Relaxed crystal structures

TlThTe (P4/nmm), relaxed in PBEsol:
{"group": "P4/nmm", "origin": 2, "cell": {"a": 4.365, "c": 9.06}, "sites": [["Tl", "2a", 0.75, 0.25, 0], ["Th", "2c", 0.25, 0.25, 0.2808], ["Te", "2c", 0.25, 0.25, 0.6361]]}

TlThI (P4/nmm), relaxed in r2SCAN+rVV10:
{"group": "P4/nmm", "origin": 2, "cell": {"a": 4.444, "c": 9.336}, "sites": [["Tl", "2a", 0.75, 0.25, 0], ["Th", "2c", 0.25, 0.25, 0.2541], ["I", "2c", 0.25, 0.25, 0.6235]]}

ThHgPb (P4/nmm), relaxed in PBEsol:
{"group": "P4/nmm", "origin": 2, "cell": {"a": 4.622, "c": 7.861}, "sites": [["Hg", "2a", 0.75, 0.25, 0], ["Th", "2c", 0.25, 0.25, 0.2917], ["Pb", "2c", 0.25, 0.25, 0.6954]]}

BiThI (P4/nmm), relaxed in r2SCAN+rVV10:
{"group": "P4/nmm", "origin": 2, "cell": {"a": 4.692, "c": 9.006}, "sites": [["Bi", "2a", 0.75, 0.25, 0], ["Th", "2c", 0.25, 0.25, 0.2542], ["I", "2c", 0.25, 0.25, 0.6295]]}
